Relaxed structures from a DFT study of an adlayer of MoCp on Mo(110)

They can include metastable forms and reference structures, such as a clean host or a free molecule. Learned potentials proposed many of the starting structures, and made any amorphous part.

A slab (C30H30Mo106), relaxed in rev-vdW-DF2 with the first 50 atoms held:
166
Lattice="13.6343 0 0 -4.5448 12.8545 0 0 0 25" pbc="T T F"
Mo 0 0 6
Mo 2.727 0 6
Mo 5.454 0 6
Mo 8.181 0 6
Mo 10.907 0 6
Mo -0.909 2.571 6
Mo 1.818 2.571 6
Mo 4.545 2.571 6
Mo 7.272 2.571 6
Mo 9.998 2.571 6
Mo -1.818 5.142 6
Mo 0.909 5.142 6
Mo 3.636 5.142 6
Mo 6.363 5.142 6
Mo 9.089 5.142 6
Mo -2.727 7.713 6
Mo 0 7.713 6
Mo 2.727 7.713 6
Mo 5.454 7.713 6
Mo 8.181 7.713 6
Mo -3.636 10.284 6
Mo -0.909 10.284 6
Mo 1.818 10.284 6
Mo 4.545 10.284 6
Mo 7.272 10.284 6
Mo 0.909 1.286 8.226
Mo 3.636 1.286 8.226
Mo 6.363 1.286 8.226
Mo 9.089 1.286 8.226
Mo 11.816 1.286 8.226
Mo 0 3.856 8.226
Mo 2.727 3.856 8.226
Mo 5.454 3.856 8.226
Mo 8.181 3.856 8.226
Mo 10.907 3.856 8.226
Mo -0.909 6.427 8.226
Mo 1.818 6.427 8.226
Mo 4.545 6.427 8.226
Mo 7.272 6.427 8.226
Mo 9.999 6.427 8.226
Mo -1.818 8.998 8.226
Mo 0.909 8.998 8.226
Mo 3.636 8.998 8.226
Mo 6.363 8.998 8.226
Mo 9.089 8.998 8.226
Mo -2.727 11.569 8.226
Mo 0 11.569 8.226
Mo 2.727 11.569 8.226
Mo 5.454 11.569 8.226
Mo 8.181 11.569 8.226
Mo 2.759 0.011 10.414
Mo 4.556 2.573 10.431
Mo 7.258 2.559 10.432
Mo 10.005 2.589 10.427
Mo 12.719 2.579 10.444
Mo 2.724 7.714 10.446
Mo 9.971 10.258 10.449
Mo -4.537 12.841 10.403
Mo 0.906 12.844 10.433
Mo 1.828 2.587 10.451
Mo 3.663 5.137 10.464
Mo 6.374 5.14 10.47
Mo -1.818 5.165 10.466
Mo 0.91 5.165 10.466
Mo 9.112 5.176 10.461
Mo -2.725 7.74 10.479
Mo -0.012 7.733 10.47
Mo 5.456 7.682 10.458
Mo 8.175 7.697 10.484
Mo -0.909 10.276 10.464
Mo 1.795 10.288 10.466
Mo 4.538 10.275 10.466
Mo 7.255 10.264 10.467
Mo 3.634 12.843 10.463
Mo 6.379 12.84 10.464
Mo -2.716 11.625 12.504
Mo 0.842 1.236 12.6
Mo 6.352 1.243 12.629
Mo 3.651 1.33 12.627
Mo 9.179 1.304 12.645
Mo 11.825 1.304 12.575
Mo 0.072 3.8 12.635
Mo 8.187 3.784 12.573
Mo 1.813 6.411 12.606
Mo 4.497 6.441 12.593
Mo 0.941 8.977 12.599
Mo 3.63 9.004 12.594
Mo 6.334 8.953 12.59
Mo 2.727 3.818 12.655
Mo 5.476 3.818 12.709
Mo 10.951 3.86 12.708
Mo -0.914 6.403 12.671
Mo 10.008 6.466 12.662
Mo 9.05 8.956 12.712
Mo -0.023 11.618 12.707
Mo 2.744 11.597 12.667
Mo 5.418 11.621 12.709
Mo 8.161 11.572 12.713
Mo 7.293 6.313 12.788
Mo -1.838 9.083 12.787
C 5.661 5.49 14.41
C -0.187 9.954 14.418
C 6.861 10.835 14.397
C 11.487 5.793 14.546
Mo 1.73 2.352 14.62
H -0.965 6.136 14.577
C 7.127 9.378 14.638
Mo -3.459 10.652 14.611
Mo 8.226 0.217 14.671
Mo 7.317 2.679 14.676
H 11.928 3.53 14.652
Mo 9.075 4.893 14.713
H 4.803 6.193 14.675
H 0.683 9.264 14.683
H 5.819 11.209 14.689
Mo -1.894 12.693 14.736
H 6.241 8.691 14.752
H 4.335 3.713 14.949
H 1.101 11.777 14.906
C 5.365 4.096 14.966
C 11.269 4.378 14.994
C 0.082 11.36 14.967
C 6.965 5.909 15.1
C -1.469 9.525 15.124
C 7.98 11.524 15.138
H 10.427 7.592 15.445
H 7.908 12.584 15.392
C 10.605 6.523 15.489
H 6.974 6.921 15.517
H -1.478 8.494 15.499
C 8.166 9.266 15.636
C 6.193 3.841 16.116
C 7.272 4.823 16.093
H 8.422 8.335 16.141
C 8.545 10.559 16.083
C -1.759 10.58 16.155
C -0.696 11.577 16.164
C 10.619 4.345 16.292
H 0.189 4.475 16.275
C 0.825 3.611 16.449
H -0.637 1.909 16.524
H 2.87 4.522 16.541
C 0.391 2.26 16.577
C 2.244 3.635 16.587
C 10.227 5.682 16.577
H 5.04 10.986 16.615
C 9.455 0.369 16.706
H 10.497 0.68 16.691
H 2.354 11.048 16.68
C 3.008 11.916 16.699
C 4.431 11.885 16.655
C 7.14 0.422 16.808
C 8.32 1.238 16.797
C 1.545 1.442 16.8
C 2.694 2.301 16.823
H 6.119 0.777 16.924
H 1.529 0.376 17.045
H 3.717 1.992 17.025
H 8.366 2.318 16.968
H 5.843 3.351 17.029
H 10.545 3.484 16.953
H 7.731 5.075 17.054
H -2.26 10.315 17.093
H 8.968 10.788 17.064
H -0.334 12.083 17.063
H 9.707 6.019 17.474

A slab (C30H30Mo106), relaxed in rev-vdW-DF2 with the first 50 atoms held:
166
Lattice="13.6343 0 0 -4.5448 12.8545 0 0 0 25" pbc="T T F"
Mo 0 0 6
Mo 2.727 0 6
Mo 5.454 0 6
Mo 8.181 0 6
Mo 10.907 0 6
Mo -0.909 2.571 6
Mo 1.818 2.571 6
Mo 4.545 2.571 6
Mo 7.272 2.571 6
Mo 9.998 2.571 6
Mo -1.818 5.142 6
Mo 0.909 5.142 6
Mo 3.636 5.142 6
Mo 6.363 5.142 6
Mo 9.089 5.142 6
Mo -2.727 7.713 6
Mo 0 7.713 6
Mo 2.727 7.713 6
Mo 5.454 7.713 6
Mo 8.181 7.713 6
Mo -3.636 10.284 6
Mo -0.909 10.284 6
Mo 1.818 10.284 6
Mo 4.545 10.284 6
Mo 7.272 10.284 6
Mo 0.909 1.286 8.226
Mo 3.636 1.286 8.226
Mo 6.363 1.286 8.226
Mo 9.089 1.286 8.226
Mo 11.816 1.286 8.226
Mo 0 3.856 8.226
Mo 2.727 3.856 8.226
Mo 5.454 3.856 8.226
Mo 8.181 3.856 8.226
Mo 10.907 3.856 8.226
Mo -0.909 6.427 8.226
Mo 1.818 6.427 8.226
Mo 4.545 6.427 8.226
Mo 7.272 6.427 8.226
Mo 9.999 6.427 8.226
Mo -1.818 8.998 8.226
Mo 0.909 8.998 8.226
Mo 3.636 8.998 8.226
Mo 6.363 8.998 8.226
Mo 9.089 8.998 8.226
Mo -2.727 11.569 8.226
Mo 0 11.569 8.226
Mo 2.727 11.569 8.226
Mo 5.454 11.569 8.226
Mo 8.181 11.569 8.226
Mo 2.747 0.007 10.42
Mo 4.551 2.578 10.432
Mo 7.253 2.563 10.432
Mo 10.002 2.59 10.427
Mo 12.718 2.577 10.444
Mo 2.732 7.714 10.448
Mo 9.983 10.264 10.436
Mo 0.899 12.847 10.434
Mo 9.087 12.832 10.408
Mo 1.827 2.583 10.451
Mo 3.661 5.141 10.467
Mo 6.37 5.147 10.475
Mo -1.816 5.16 10.466
Mo 0.911 5.163 10.468
Mo 9.106 5.176 10.462
Mo -2.705 7.722 10.455
Mo -0.006 7.731 10.473
Mo 5.474 7.687 10.474
Mo 8.164 7.694 10.466
Mo -0.908 10.28 10.468
Mo 1.796 10.289 10.464
Mo 4.553 10.267 10.478
Mo 7.253 10.27 10.47
Mo 3.624 12.849 10.457
Mo 6.374 12.842 10.461
Mo -2.756 11.609 12.546
Mo 0.818 1.231 12.604
Mo 6.342 1.246 12.628
Mo 3.644 1.321 12.627
Mo 9.164 1.318 12.646
Mo 11.81 1.297 12.57
Mo 0.066 3.8 12.628
Mo 8.179 3.792 12.571
Mo 1.816 6.411 12.61
Mo 4.502 6.447 12.599
Mo 10.018 6.465 12.647
Mo 0.96 8.975 12.608
Mo 3.629 9.001 12.582
Mo 9.114 8.966 12.605
Mo 2.721 3.813 12.661
Mo 5.471 3.823 12.707
Mo 10.95 3.856 12.706
Mo -0.908 6.403 12.675
Mo 6.418 9.005 12.721
Mo 8.138 11.522 12.716
Mo -0.029 11.606 12.709
Mo 2.731 11.599 12.668
Mo 5.378 11.627 12.681
Mo 7.291 6.366 12.804
Mo -1.818 9.061 12.767
C 5.652 5.499 14.41
C -0.194 9.944 14.417
C 6.629 10.785 14.422
Mo 1.736 2.306 14.634
H 11.926 3.57 14.644
C 11.457 5.829 14.552
H -1.005 6.185 14.594
Mo -3.586 10.467 14.562
H 5.694 11.447 14.626
Mo 8.206 0.23 14.675
Mo 7.299 2.693 14.677
Mo 9.056 4.893 14.708
H 4.791 6.198 14.681
H 0.673 9.253 14.688
Mo -1.919 12.695 14.666
H 4.326 3.722 14.952
C 5.358 4.105 14.966
C 11.252 4.407 14.989
C 6.507 9.432 15.021
C 0.058 11.341 14.988
C 7.88 11.394 15.041
H 1.077 11.752 14.979
C 6.955 5.916 15.095
H 5.544 8.913 15.119
C -1.494 9.491 15.075
H 7.877 12.463 15.283
C 10.564 6.54 15.502
H 6.992 6.943 15.462
H 10.351 7.604 15.465
H -1.479 8.473 15.484
C 7.541 9.271 15.974
C 6.182 3.857 16.121
C 7.258 4.844 16.1
C 8.343 10.427 16.05
C -1.843 10.562 16.073
C -0.787 11.551 16.141
H 0.215 4.495 16.227
C 10.605 4.356 16.288
H 12.915 1.962 16.444
C 0.808 3.608 16.431
C 0.317 2.275 16.541
C 2.219 3.578 16.625
H 2.881 4.44 16.604
C 10.2 5.687 16.582
H 7.651 8.416 16.643
H 5.005 11.021 16.645
C 9.424 0.405 16.713
H 10.467 0.713 16.699
H 2.319 11.089 16.707
C 4.397 11.922 16.68
C 2.974 11.956 16.715
C 7.107 0.464 16.801
C 8.291 1.278 16.784
C 1.429 1.414 16.809
H 6.086 0.823 16.908
C 2.608 2.227 16.873
H 8.339 2.36 16.944
H 10.542 3.49 16.944
H 8.912 10.699 16.945
H 1.364 0.348 17.039
H 5.829 3.368 17.033
H -2.402 10.308 16.982
H 3.61 1.881 17.117
H 7.714 5.101 17.06
H -0.482 12.07 17.054
H 9.672 6.011 17.479

A slab (C30H30Mo106), relaxed in rev-vdW-DF2 with the first 50 atoms held:
166
Lattice="13.6343 0 0 -4.5448 12.8545 0 0 0 25" pbc="T T F"
Mo 0 0 6
Mo 2.727 0 6
Mo 5.454 0 6
Mo 8.181 0 6
Mo 10.907 0 6
Mo -0.909 2.571 6
Mo 1.818 2.571 6
Mo 4.545 2.571 6
Mo 7.272 2.571 6
Mo 9.998 2.571 6
Mo -1.818 5.142 6
Mo 0.909 5.142 6
Mo 3.636 5.142 6
Mo 6.363 5.142 6
Mo 9.089 5.142 6
Mo -2.727 7.713 6
Mo 0 7.713 6
Mo 2.727 7.713 6
Mo 5.454 7.713 6
Mo 8.181 7.713 6
Mo -3.636 10.284 6
Mo -0.909 10.284 6
Mo 1.818 10.284 6
Mo 4.545 10.284 6
Mo 7.272 10.284 6
Mo 0.909 1.286 8.226
Mo 3.636 1.286 8.226
Mo 6.363 1.286 8.226
Mo 9.089 1.286 8.226
Mo 11.816 1.286 8.226
Mo 0 3.856 8.226
Mo 2.727 3.856 8.226
Mo 5.454 3.856 8.226
Mo 8.181 3.856 8.226
Mo 10.907 3.856 8.226
Mo -0.909 6.427 8.226
Mo 1.818 6.427 8.226
Mo 4.545 6.427 8.226
Mo 7.272 6.427 8.226
Mo 9.999 6.427 8.226
Mo -1.818 8.998 8.226
Mo 0.909 8.998 8.226
Mo 3.636 8.998 8.226
Mo 6.363 8.998 8.226
Mo 9.089 8.998 8.226
Mo -2.727 11.569 8.226
Mo 0 11.569 8.226
Mo 2.727 11.569 8.226
Mo 5.454 11.569 8.226
Mo 8.181 11.569 8.226
Mo 5.434 0.003 10.427
Mo 10.913 0.004 10.447
Mo 9.999 2.555 10.442
Mo -1.815 5.134 10.4
Mo 9.091 5.162 10.415
Mo 4.568 10.305 10.424
Mo 7.308 10.293 10.422
Mo -1.838 12.829 10.434
Mo 0.003 0.005 10.451
Mo 8.138 0.016 10.469
Mo -0.892 2.57 10.451
Mo 1.823 2.575 10.451
Mo 4.55 2.56 10.473
Mo 7.242 2.578 10.478
Mo 0.905 5.143 10.458
Mo 3.64 5.123 10.475
Mo 6.355 5.157 10.458
Mo -2.723 7.712 10.463
Mo 0.002 7.706 10.479
Mo 2.72 7.706 10.472
Mo 5.461 7.699 10.456
Mo 8.182 7.725 10.472
Mo -3.632 10.284 10.471
Mo -0.913 10.274 10.471
Mo 1.816 10.301 10.451
Mo 3.587 1.236 12.547
Mo 10.011 6.382 12.533
Mo 9.121 1.236 12.63
Mo 0.882 1.268 12.573
Mo 0.054 3.841 12.571
Mo 2.745 3.917 12.626
Mo 8.251 3.925 12.571
Mo 10.946 3.858 12.593
Mo 6.329 9.047 12.629
Mo 3.626 9.088 12.611
Mo 2.707 11.593 12.592
Mo 5.488 11.594 12.554
Mo 8.178 11.57 12.575
Mo 11.816 1.295 12.683
Mo -0.891 6.416 12.669
Mo 7.267 6.446 12.727
Mo 1.844 6.476 12.743
Mo 4.522 6.455 12.697
Mo -1.851 8.961 12.683
Mo 0.901 9.037 12.708
Mo 9.033 8.995 12.734
Mo -0.012 11.53 12.668
Mo -2.734 11.551 12.661
Mo 6.333 1.248 12.807
Mo 5.502 3.893 12.785
C 4.464 1.67 14.499
C 4.151 3.148 14.45
C 8.84 7.013 14.464
H 3.61 0.955 14.647
Mo 10.015 2.567 14.607
Mo 7.462 2.717 14.58
H 9.701 6.28 14.599
Mo 5.526 7.771 14.567
Mo -1.085 10.234 14.675
H 3.111 3.458 14.763
Mo 0.086 7.63 14.766
Mo 2.9 8.261 14.817
H -1.769 5.118 14.915
C 9.069 8.373 14.981
H 10.069 8.826 14.971
C 7.564 6.545 15.109
H 3.671 11.314 15.058
C 5.251 3.766 15.253
H 7.434 5.482 15.333
H 2.039 0.167 15.368
C 5.597 1.469 15.402
H 0.864 4.681 15.365
C -1.111 5.735 15.531
H 5.173 4.802 15.593
H 9.608 10.876 15.601
C 3.483 10.427 15.669
H 5.854 0.494 15.809
C 0.259 5.468 15.814
C 8.069 8.681 15.92
H 5.56 9.653 15.94
C -2.194 12.102 15.86
C 5.887 2.725 16.047
C -3.021 10.958 16.004
C 7.186 7.581 16.073
C 4.486 9.498 16.106
H 6.214 12.795 16.058
H 1.324 10.597 16.174
C 10.501 0.964 16.319
H 12.494 1.992 16.34
C -1.522 6.833 16.344
C 2.271 10.087 16.315
H -2.53 7.235 16.371
C 11.416 2.043 16.48
H 8.019 9.6 16.507
C -0.973 11.854 16.538
H 8.284 0.84 16.628
C 9.184 1.454 16.583
H -0.162 12.559 16.673
C 10.671 3.211 16.803
C 0.7 6.409 16.775
C -2.315 10.001 16.781
C 9.286 2.853 16.881
H 11.08 4.199 16.995
H 6.599 7.398 16.979
C 3.875 8.597 17.043
H 6.274 2.841 17.062
C -0.403 7.249 17.112
H -2.7 9.044 17.111
C -1.047 10.552 17.109
H 8.491 3.508 17.231
H 1.698 6.433 17.202
C 2.512 8.964 17.154
H 4.375 7.817 17.612
H -0.29 10.102 17.743
H 1.783 8.491 17.799
H -0.402 8.041 17.854

A slab (C35H35Mo107), relaxed in rev-vdW-DF2 with the first 50 atoms held:
177
Lattice="13.6343 0 0 -4.5448 12.8545 0 0 0 25" pbc="T T F"
Mo 0 0 6
Mo 2.727 0 6
Mo 5.454 0 6
Mo 8.181 0 6
Mo 10.907 0 6
Mo -0.909 2.571 6
Mo 1.818 2.571 6
Mo 4.545 2.571 6
Mo 7.272 2.571 6
Mo 9.998 2.571 6
Mo -1.818 5.142 6
Mo 0.909 5.142 6
Mo 3.636 5.142 6
Mo 6.363 5.142 6
Mo 9.089 5.142 6
Mo -2.727 7.713 6
Mo 0 7.713 6
Mo 2.727 7.713 6
Mo 5.454 7.713 6
Mo 8.181 7.713 6
Mo -3.636 10.284 6
Mo -0.909 10.284 6
Mo 1.818 10.284 6
Mo 4.545 10.284 6
Mo 7.272 10.284 6
Mo 0.909 1.286 8.226
Mo 3.636 1.286 8.226
Mo 6.363 1.286 8.226
Mo 9.089 1.286 8.226
Mo 11.816 1.286 8.226
Mo 0 3.856 8.226
Mo 2.727 3.856 8.226
Mo 5.454 3.856 8.226
Mo 8.181 3.856 8.226
Mo 10.907 3.856 8.226
Mo -0.909 6.427 8.226
Mo 1.818 6.427 8.226
Mo 4.545 6.427 8.226
Mo 7.272 6.427 8.226
Mo 9.999 6.427 8.226
Mo -1.818 8.998 8.226
Mo 0.909 8.998 8.226
Mo 3.636 8.998 8.226
Mo 6.363 8.998 8.226
Mo 9.089 8.998 8.226
Mo -2.727 11.569 8.226
Mo 0 11.569 8.226
Mo 2.727 11.569 8.226
Mo 5.454 11.569 8.226
Mo 8.181 11.569 8.226
Mo 8.172 0.006 10.44
Mo 12.725 2.549 10.419
Mo 1.832 2.571 10.436
Mo 4.535 2.563 10.434
Mo 10.012 2.568 10.449
Mo 3.644 5.147 10.431
Mo 6.348 5.134 10.434
Mo 9.091 5.165 10.423
Mo -0.002 7.722 10.447
Mo 1.823 10.287 10.441
Mo 7.277 10.252 10.439
Mo 2.722 0.002 10.49
Mo 5.431 0.013 10.469
Mo 7.261 2.571 10.463
Mo 0.924 5.148 10.453
Mo 11.806 5.148 10.451
Mo -2.731 7.735 10.462
Mo 2.753 7.707 10.464
Mo 5.455 7.717 10.486
Mo 8.193 7.746 10.459
Mo -3.624 10.304 10.461
Mo -0.927 10.306 10.466
Mo 4.572 10.27 10.48
Mo 6.357 12.827 10.464
Mo 9.072 12.825 10.456
Mo 0.864 1.347 12.623
Mo 9.032 1.284 12.606
Mo -0.082 3.819 12.625
Mo 5.446 3.82 12.645
Mo 2.747 3.882 12.626
Mo 8.262 3.864 12.638
Mo 10.905 3.851 12.566
Mo -0.861 6.367 12.608
Mo 7.298 6.362 12.58
Mo 0.86 8.933 12.604
Mo 5.446 11.539 12.554
Mo 8.165 11.531 12.629
Mo 2.729 11.562 12.629
Mo 11.768 1.243 12.71
Mo 3.618 1.323 12.724
Mo 6.37 1.325 12.681
Mo 1.82 6.363 12.669
Mo 4.587 6.386 12.712
Mo 10.03 6.427 12.707
Mo -1.866 8.978 12.652
Mo 3.583 9.016 12.715
Mo 9.101 9.047 12.65
Mo 0.053 11.526 12.678
Mo 6.391 8.916 12.802
Mo -2.77 11.667 12.781
H 10.698 1.408 14.435
C 4.822 8.053 14.383
C -1.141 12.51 14.361
Mo 1.764 10.182 14.526
Mo 1.793 2.479 14.614
Mo 0.852 4.916 14.644
C 10.57 8.412 14.57
H 3.91 8.747 14.647
H -1.891 8.765 14.563
H -0.237 11.8 14.59
Mo 7.345 2.792 14.683
Mo 6.445 5.257 14.672
H 11.073 6.168 14.672
Mo 8.213 7.511 14.723
Mo -0.025 0.125 14.803
H 3.517 6.268 14.93
C 3.642 1.013 15.007
C 4.54 6.668 14.965
C 10.399 6.997 15.023
H 6.333 11.569 15.026
C 11.52 0.892 15.061
H 4.658 1.437 15.055
C 6.09 8.523 15.095
C -2.373 11.945 15.056
H -2.31 10.89 15.344
C 9.7 9.136 15.53
H 6.081 9.553 15.477
H 9.47 10.197 15.471
C 6.941 12.355 15.477
C 12.289 1.609 16.042
H 12.466 2.678 16.008
H 9.947 3.743 15.962
H 3.82 11.884 16.047
H 1.292 12.814 15.984
C 1.827 0.03 16.132
C 2.747 1.158 16.137
C 5.36 6.449 16.129
C 6.413 7.463 16.106
H -0.447 7.202 16.245
C 8.991 3.352 16.301
C 9.758 6.96 16.324
H 2.25 7.099 16.324
C 2.925 11.315 16.288
C 1.591 11.814 16.273
H 9.354 1.147 16.468
C 0.154 6.32 16.457
C 1.578 6.265 16.487
C 8.674 1.989 16.559
C 7.816 4.126 16.58
H 7.781 5.224 16.599
C 9.347 8.286 16.616
C 0.715 10.758 16.644
C -0.343 5.012 16.715
C 2.87 9.937 16.656
H -0.367 10.825 16.731
C 7.732 12.232 16.654
H -1.393 4.735 16.78
C 1.966 4.921 16.769
H 3.723 9.278 16.807
C 0.777 4.141 16.904
H 2.985 4.558 16.89
C 1.5 9.6 16.877
C 12.75 0.676 17.001
C 7.321 1.922 16.994
C 6.787 3.236 17.023
H 5.011 5.965 17.046
H 9.703 6.102 16.989
H 3.037 1.684 17.053
H 6.85 7.742 17.069
H -3.091 12.489 17.08
H 0.737 3.094 17.199
H 1.118 8.641 17.208
H 7.923 11.312 17.204
H 6.805 1.025 17.314
H 5.797 3.522 17.369
H 8.819 8.607 17.514
H -0.248 0.908 17.853

A slab (C35H35Mo107), relaxed in rev-vdW-DF2 with the first 50 atoms held:
177
Lattice="13.6343 0 0 -4.5448 12.8545 0 0 0 25" pbc="T T F"
Mo 0 0 6
Mo 2.727 0 6
Mo 5.454 0 6
Mo 8.181 0 6
Mo 10.907 0 6
Mo -0.909 2.571 6
Mo 1.818 2.571 6
Mo 4.545 2.571 6
Mo 7.272 2.571 6
Mo 9.998 2.571 6
Mo -1.818 5.142 6
Mo 0.909 5.142 6
Mo 3.636 5.142 6
Mo 6.363 5.142 6
Mo 9.089 5.142 6
Mo -2.727 7.713 6
Mo 0 7.713 6
Mo 2.727 7.713 6
Mo 5.454 7.713 6
Mo 8.181 7.713 6
Mo -3.636 10.284 6
Mo -0.909 10.284 6
Mo 1.818 10.284 6
Mo 4.545 10.284 6
Mo 7.272 10.284 6
Mo 0.909 1.286 8.226
Mo 3.636 1.286 8.226
Mo 6.363 1.286 8.226
Mo 9.089 1.286 8.226
Mo 11.816 1.286 8.226
Mo 0 3.856 8.226
Mo 2.727 3.856 8.226
Mo 5.454 3.856 8.226
Mo 8.181 3.856 8.226
Mo 10.907 3.856 8.226
Mo -0.909 6.427 8.226
Mo 1.818 6.427 8.226
Mo 4.545 6.427 8.226
Mo 7.272 6.427 8.226
Mo 9.999 6.427 8.226
Mo -1.818 8.998 8.226
Mo 0.909 8.998 8.226
Mo 3.636 8.998 8.226
Mo 6.363 8.998 8.226
Mo 9.089 8.998 8.226
Mo -2.727 11.569 8.226
Mo 0 11.569 8.226
Mo 2.727 11.569 8.226
Mo 5.454 11.569 8.226
Mo 8.181 11.569 8.226
Mo 8.172 0.006 10.44
Mo 12.726 2.548 10.418
Mo 1.831 2.571 10.435
Mo 4.534 2.563 10.434
Mo 10.012 2.568 10.449
Mo 3.644 5.147 10.431
Mo 6.347 5.134 10.433
Mo 9.091 5.165 10.423
Mo -0.002 7.722 10.448
Mo 1.823 10.286 10.442
Mo 7.277 10.251 10.439
Mo 2.722 0.001 10.49
Mo 5.431 0.013 10.469
Mo 7.261 2.571 10.463
Mo 0.923 5.148 10.453
Mo 11.805 5.148 10.451
Mo -2.731 7.734 10.462
Mo 2.753 7.706 10.465
Mo 5.455 7.717 10.486
Mo 8.193 7.745 10.459
Mo -3.624 10.303 10.462
Mo -0.927 10.306 10.466
Mo 4.571 10.27 10.48
Mo 6.357 12.826 10.464
Mo 9.072 12.824 10.456
Mo 0.863 1.345 12.624
Mo 9.032 1.284 12.606
Mo -0.082 3.818 12.625
Mo 5.445 3.819 12.645
Mo 2.747 3.881 12.626
Mo 8.261 3.864 12.637
Mo 10.905 3.85 12.566
Mo -0.861 6.367 12.608
Mo 7.297 6.361 12.58
Mo 0.861 8.934 12.607
Mo 5.446 11.538 12.554
Mo 8.164 11.528 12.629
Mo 2.729 11.563 12.629
Mo 11.768 1.242 12.708
Mo 3.617 1.322 12.725
Mo 6.369 1.324 12.681
Mo 1.819 6.363 12.669
Mo 4.586 6.385 12.711
Mo 10.029 6.426 12.707
Mo -1.866 8.976 12.653
Mo 3.582 9.017 12.715
Mo 9.1 9.045 12.65
Mo 0.052 11.526 12.68
Mo 6.39 8.914 12.802
Mo -2.77 11.665 12.78
H 10.696 1.401 14.431
C 4.821 8.05 14.383
C -1.144 12.507 14.362
Mo 1.766 10.188 14.527
Mo 1.791 2.479 14.613
Mo 0.852 4.915 14.643
C 10.568 8.409 14.571
H 3.909 8.746 14.647
H -1.894 8.762 14.564
H -0.239 11.799 14.592
Mo 7.345 2.789 14.681
Mo 6.442 5.256 14.672
H 11.073 6.166 14.673
Mo 8.21 7.506 14.724
Mo -0.028 0.117 14.802
H 3.514 6.266 14.928
C 3.635 1.011 15.008
C 4.537 6.666 14.964
C 10.396 6.994 15.023
H 6.328 11.558 15.011
C 11.516 0.881 15.056
H 4.652 1.435 15.059
C 6.089 8.52 15.096
C -2.375 11.94 15.056
H -2.311 10.884 15.341
C 9.697 9.132 15.529
H 6.079 9.55 15.478
H 9.466 10.193 15.471
C 6.937 12.342 15.464
C 12.281 1.594 16.043
H 12.454 2.664 16.014
H 9.935 3.768 15.964
H 1.205 12.791 16.027
C 1.822 0.022 16.133
C 2.736 1.153 16.137
C 5.355 6.446 16.129
C 6.409 7.46 16.107
H 3.765 11.946 16.051
C 8.985 3.361 16.302
C 9.754 6.956 16.323
H 2.268 7.063 16.349
H -0.43 7.2 16.259
C 2.892 11.344 16.293
C 1.542 11.797 16.295
H 9.378 1.16 16.455
C 8.686 1.993 16.55
C 1.583 6.237 16.502
C 0.16 6.309 16.467
C 7.799 4.118 16.584
H 7.75 5.216 16.613
C 9.343 8.282 16.615
C 2.888 9.962 16.65
C 7.725 12.213 16.643
C -0.353 5.005 16.71
C 0.706 10.707 16.66
H -1.405 4.738 16.767
C 1.956 4.888 16.775
H 3.765 9.333 16.789
H -0.378 10.735 16.752
C 0.757 4.12 16.897
H 2.97 4.514 16.902
C 1.532 9.577 16.877
C 12.74 0.657 16.999
C 7.334 1.905 16.984
C 6.782 3.211 17.02
H 5.005 5.961 17.044
H 9.697 6.097 16.988
H 3.024 1.681 17.053
H 6.845 7.739 17.07
H -3.094 12.478 17.08
H 0.704 3.07 17.183
H 1.186 8.604 17.204
H 7.915 11.291 17.189
H 6.83 0.998 17.294
H 5.787 3.482 17.364
H 8.815 8.602 17.513
H -0.262 0.885 17.854
